Relaxed structures: CaPd2In7

One point defect at a time was put into CaPd2In7: Ca-on-Pd antisite; In vacancy (10-fold site); In vacancy (5-fold site). The perfect cell has 30 atoms. Its lattice was held, and the atoms relaxed.

CaPd2In7 (I4/mmm), relaxed in r2SCAN+D3(BJ):
{"group": "I4/mmm", "cell": {"a": 4.602, "c": 21.453}, "sites": [["Ca", "2a", 0, 0, 0], ["In", "2b", 0, 0, 0.5], ["In", "4d", 0, 0.5, 0.25], ["In", "8g", 0, 0.5, 0.106], ["Pd", "4e", 0, 0, 0.1742]]}

A neutral Ca-on-Pd antisite in CaPd2In7 (I4/mmm), 30-atom cell, relaxed in r2SCAN:
{"group": "Fmm2", "cell": {"a": 6.555, "b": 19.664, "c": 21.58}, "sites": [["Ca", "4a", 0, 0, 0.8015], ["Ca", "4a", 0, 0, 0.9979], ["Ca", "8c", 0, 0.1673, 0.5048], ["In", "4a", 0, 0, 0.4986], ["In", "8b", 0.25, 0.25, 0.1086], ["In", "8b", 0.25, 0.25, 0.2511], ["In", "8b", 0.25, 0.25, 0.4012], ["In", "8c", 0, 0.1658, 0.0019], ["In", "16e", 0.2206, 0.1003, 0.2453], ["In", "16e", 0.2464, 0.0812, 0.105], ["In", "16e", 0.2472, 0.0853, 0.395], ["Pd", "4a", 0, 0, 0.1792], ["Pd", "8c", 0, 0.1647, 0.6721], ["Pd", "8c", 0, 0.1739, 0.3311]]}

A neutral Ca-on-Pd antisite in CaPd2In7 (I4/mmm), 30-atom cell, relaxed in PBEsol:
{"group": "Fmm2", "cell": {"a": 6.501, "b": 19.504, "c": 21.418}, "sites": [["Ca", "4a", 0, 0, 0.8016], ["Ca", "4a", 0, 0, 0.9985], ["Ca", "8c", 0, 0.1672, 0.5046], ["In", "4a", 0, 0, 0.4987], ["In", "8b", 0.25, 0.25, 0.1079], ["In", "8b", 0.25, 0.25, 0.2512], ["In", "8b", 0.25, 0.25, 0.4015], ["In", "8c", 0, 0.1658, 0.002], ["In", "16e", 0.2213, 0.0998, 0.2453], ["In", "16e", 0.2466, 0.0813, 0.1046], ["In", "16e", 0.2486, 0.0847, 0.3953], ["Pd", "4a", 0, 0, 0.179], ["Pd", "8c", 0, 0.1648, 0.672], ["Pd", "8c", 0, 0.1732, 0.3315]]}

A neutral Ca-on-Pd antisite in CaPd2In7 (I4/mmm), 30-atom cell, relaxed in r2SCAN+D3(BJ):
{"group": "Fmm2", "cell": {"a": 6.508, "b": 19.524, "c": 21.453}, "sites": [["Ca", "4a", 0, 0, 0.8012], ["Ca", "4a", 0, 0, 0.9982], ["Ca", "8c", 0, 0.1671, 0.5046], ["In", "4a", 0, 0, 0.4987], ["In", "8b", 0.25, 0.25, 0.1081], ["In", "8b", 0.25, 0.25, 0.2511], ["In", "8b", 0.25, 0.25, 0.4016], ["In", "8c", 0, 0.1657, 0.002], ["In", "16e", 0.221, 0.1, 0.2454], ["In", "16e", 0.2464, 0.0812, 0.1047], ["In", "16e", 0.2482, 0.0848, 0.3951], ["Pd", "4a", 0, 0, 0.1793], ["Pd", "8c", 0, 0.1647, 0.6722], ["Pd", "8c", 0, 0.1736, 0.3314]]}

A neutral In vacancy (10-fold site) in CaPd2In7 (I4/mmm), 30-atom cell, relaxed in r2SCAN:
{"group": "F222", "cell": {"a": 6.555, "b": 19.664, "c": 21.58}, "sites": [["Ca", "4d", 0.25, 0.25, 0.75], ["Ca", "8i", 0.25, 0.0815, 0.25], ["In", "4a", 0, 0, 0], ["In", "4c", 0.25, 0.25, 0.25], ["In", "8f", 0, 0.1611, 0.5], ["In", "8f", 0, 0.1713, 0], ["In", "8g", 0, 0, 0.1437], ["In", "8g", 0, 0, 0.3768], ["In", "8i", 0.25, 0.0826, 0.75], ["In", "16k", 0.0017, 0.1691, 0.854], ["In", "16k", 0.0023, 0.1648, 0.6436], ["Pd", "8h", 0.25, 0.25, 0.5764], ["Pd", "16k", 0.2334, 0.088, 0.0765]]}

A neutral In vacancy (10-fold site) in CaPd2In7 (I4/mmm), 30-atom cell, relaxed in PBEsol:
{"group": "F222", "cell": {"a": 6.501, "b": 19.504, "c": 21.418}, "sites": [["Ca", "4d", 0.25, 0.25, 0.75], ["Ca", "8i", 0.25, 0.0818, 0.25], ["In", "4a", 0, 0, 0], ["In", "4c", 0.25, 0.25, 0.25], ["In", "8f", 0, 0.1608, 0.5], ["In", "8f", 0, 0.1713, 0], ["In", "8g", 0, 0, 0.1442], ["In", "8g", 0, 0, 0.3738], ["In", "8i", 0.25, 0.0821, 0.75], ["In", "16k", 0.0011, 0.1652, 0.6441], ["In", "16k", 0.0027, 0.1686, 0.8536], ["Pd", "8h", 0.25, 0.25, 0.5765], ["Pd", "16k", 0.234, 0.0877, 0.0765]]}

A neutral In vacancy (10-fold site) in CaPd2In7 (I4/mmm), 30-atom cell, relaxed in r2SCAN+D3(BJ):
{"group": "F222", "cell": {"a": 6.508, "b": 19.524, "c": 21.453}, "sites": [["Ca", "4c", 0.25, 0.25, 0.25], ["Ca", "8i", 0.25, 0.0816, 0.75], ["In", "4b", 0, 0, 0.5], ["In", "4d", 0.25, 0.25, 0.75], ["In", "8f", 0, 0.1612, 0], ["In", "8f", 0, 0.171, 0.5], ["In", "8g", 0, 0, 0.1263], ["In", "8g", 0, 0, 0.3561], ["In", "8i", 0.25, 0.0824, 0.25], ["In", "16k", 0.001, 0.1688, 0.3539], ["In", "16k", 0.0023, 0.1648, 0.144], ["Pd", "8h", 0.25, 0.25, 0.0765], ["Pd", "16k", 0.2351, 0.0874, 0.5761]]}

A neutral In vacancy (5-fold site) in CaPd2In7 (I4/mmm), 30-atom cell, relaxed in r2SCAN:
29
Lattice="4.6349 4.6349 0 4.6349 -9.2698 0 -2.3174 -2.3174 -10.7898" pbc="T T T"
Ca 2.317 -6.952 -10.77
Ca 2.313 -2.266 -10.734
Ca 2.322 2.266 -10.734
In 2.198 -9.27 -8.497
In 4.68 -7.142 -8.459
In 2.437 -4.635 -8.497
In 0 -2.317 -8.472
In 4.59 -2.128 -8.459
Pd 2.317 -6.952 -7.042
Pd 6.96 -6.893 -7.002
Pd 2.31 -2.376 -7.002
In 2.317 0 -5.584
In 4.652 -6.958 -5.389
In 2.324 -4.671 -5.378
In 6.946 -4.599 -5.378
In 0 -2.317 -5.404
In 4.618 -2.312 -5.389
Pd 4.635 -4.635 -3.757
Pd -0.01 -0.013 -3.779
Pd 4.645 0.013 -3.779
In 2.317 0 -2.369
In 4.668 -6.963 -2.289
In 2.313 -4.662 -2.271
In 6.956 -4.608 -2.271
In 4.602 -2.307 -2.289
In 4.635 2.317 -2.276
In 2.343 -2.289 -0.027
In 6.952 -2.317 -0.017
In 2.291 2.289 -0.027

A neutral In vacancy (5-fold site) in CaPd2In7 (I4/mmm), 30-atom cell, relaxed in PBEsol:
29
Lattice="4.5971 4.5971 0 4.5971 -9.1942 0 -2.2985 -2.2985 -10.709" pbc="T T T"
Ca 2.299 -6.896 -10.693
Ca 2.296 -2.246 -10.655
Ca 2.301 2.246 -10.655
In 2.171 -9.195 -8.446
In 4.641 -7.09 -8.409
In 2.426 -4.596 -8.446
In 0 -2.299 -8.421
In 4.553 -2.105 -8.409
Pd 2.299 -6.896 -6.994
Pd 6.904 -6.843 -6.956
Pd 2.29 -2.351 -6.956
In 2.299 0 -5.535
In 0 -2.299 -5.364
In 4.613 -6.897 -5.349
In 2.304 -4.631 -5.341
In 6.89 -4.564 -5.341
In 4.582 -2.297 -5.349
Pd -0.006 -0.012 -3.752
Pd 4.603 0.012 -3.752
Pd 4.597 -4.597 -3.724
In 4.625 -6.907 -2.261
In 4.569 -2.287 -2.261
In 2.299 0 -2.332
In 2.293 -4.617 -2.246
In 6.901 -4.577 -2.246
In 4.597 2.299 -2.25
In 2.324 -2.266 -0.015
In 6.896 -2.299 -0.015
In 2.273 2.266 -0.015

A neutral In vacancy (5-fold site) in CaPd2In7 (I4/mmm), 30-atom cell, relaxed in r2SCAN+D3(BJ):
29
Lattice="4.6019 4.6019 0 4.6019 -9.2039 0 -2.301 -2.301 -10.7266" pbc="T T T"
Ca 2.301 -6.903 -10.707
Ca 2.299 -2.246 -10.667
Ca 2.303 2.246 -10.667
In 2.169 -9.206 -8.455
In 2.433 -4.6 -8.455
In 4.645 -7.109 -8.418
In 0 -2.301 -8.435
In 4.558 -2.095 -8.418
Pd 2.301 -6.903 -7.001
Pd 6.911 -6.856 -6.971
Pd 2.293 -2.348 -6.971
In 2.301 0 -5.543
In 4.618 -6.908 -5.359
In 0 -2.301 -5.377
In 4.586 -2.296 -5.359
In 2.307 -4.632 -5.349
In 6.897 -4.572 -5.349
Pd -0.007 -0.014 -3.758
Pd 4.609 0.014 -3.758
Pd 4.602 -4.602 -3.735
In 4.634 -6.914 -2.267
In 4.57 -2.29 -2.267
In 2.301 0 -2.339
In 4.602 2.301 -2.253
In 2.296 -4.627 -2.25
In 6.908 -4.577 -2.25
In 2.327 -2.27 -0.021
In 6.903 -2.301 -0.018
In 2.275 2.27 -0.021
